Relaxed point defects in Sr6Cd2As2S5 (R-3m)

Each is one defect in a periodic cell, named by the atoms that it adds and removes. Nearby atoms may have rearranged, and its site needn't be the most stable one. Unless it was free, the lattice is the bulk crystal's, which may come from another functional.

One S vacancy (As14Cd14S34Sr42), relaxed in r2SCAN:
104
Lattice="8.7018 7.536 0 -19.579 -3.768 0 -4.3509 -2.512 24.7932" pbc="T T T"
S -13.052 0 -0.002
S -8.702 0 -0.001
S -4.351 0 0
S 0 0 0
S -6.527 3.768 -0.002
S -2.175 3.768 0
S 2.175 3.769 -0.002
Sr -17.403 -2.511 1.72
Sr -13.054 -2.512 1.721
Sr -10.878 1.256 1.721
Sr -6.527 1.257 1.721
Sr -2.176 1.256 1.723
Sr 0 5.024 1.721
Sr 4.351 5.023 1.72
S -15.228 -1.256 3.438
S -10.877 -1.256 3.438
S -6.526 -1.256 3.437
S -8.702 2.512 3.437
S -4.351 2.512 3.438
S 0 2.513 3.438
S 6.526 6.28 3.438
Sr -19.579 -3.768 5.158
Sr -13.053 0 5.159
Sr -8.702 0 5.158
Sr -4.351 0 5.158
Sr -6.526 3.768 5.159
Sr -2.176 3.768 5.159
Sr 2.175 3.768 5.159
S -17.404 -2.512 6.875
S -13.053 -2.512 6.877
S -10.877 1.256 6.875
S -6.526 1.256 6.876
S -2.176 1.256 6.875
S -0.001 5.024 6.876
S 4.351 5.024 6.876
Sr -15.229 -1.256 8.595
Sr -10.877 -1.255 8.595
Sr -6.526 -1.256 8.595
Sr -8.702 2.513 8.595
Sr -4.35 2.511 8.595
Sr -0.001 2.511 8.595
Sr 6.528 6.279 8.595
As -19.579 -3.768 10.504
As -13.054 -0.001 10.501
As -8.701 0.001 10.501
As -4.351 -0.002 10.501
As -6.525 3.767 10.501
As -2.175 3.769 10.501
As 2.173 3.768 10.501
Cd -17.403 -2.512 11.421
Cd -13.053 -2.512 11.419
Cd -10.878 1.254 11.421
Cd -6.526 1.255 11.418
Cd -2.177 1.256 11.42
Cd -0.001 5.025 11.418
Cd 4.35 5.022 11.418
Cd -19.578 -3.768 13.374
Cd -15.229 -3.764 13.366
Cd -13.047 0 13.366
Cd -8.705 0.003 13.364
Cd -4.346 0.002 13.364
Cd -2.176 3.764 13.366
Cd 2.176 3.763 13.364
As -17.407 -2.515 14.291
As -13.052 -2.512 14.283
As -8.702 -2.51 14.282
As -10.877 1.261 14.29
As -6.523 1.256 14.282
As -2.171 1.254 14.29
As 4.351 5.021 14.282
Sr -21.779 -5.038 16.179
Sr -15.234 -1.264 16.193
Sr -6.526 -1.256 16.191
Sr -10.881 -1.247 16.193
Sr -8.677 2.498 16.178
Sr -4.341 2.51 16.193
Sr -0.001 2.54 16.178
S -15.22 -3.772 17.915
S -13.06 -0.005 17.916
S -8.699 -0.006 17.914
S -4.357 0 17.914
S -2.177 3.778 17.915
S 2.179 3.773 17.914
Sr -17.382 -2.501 19.642
Sr -13.053 -2.512 19.631
Sr -8.697 -2.516 19.631
Sr -10.878 1.232 19.642
Sr -6.531 1.254 19.632
Sr -2.196 1.269 19.642
Sr 4.352 5.029 19.632
S -21.753 -5.022 21.35
S -15.23 -1.257 21.354
S -10.877 -1.254 21.354
S -6.526 -1.256 21.358
S -8.703 2.512 21.35
S -4.349 2.511 21.354
S 0.001 2.51 21.35
Sr -19.579 -3.768 23.07
Sr -15.228 -3.769 23.078
Sr -13.054 0.001 23.078
Sr -8.699 0 23.077
Sr -4.352 -0.002 23.077
Sr -2.174 3.769 23.078
Sr 2.174 3.77 23.077
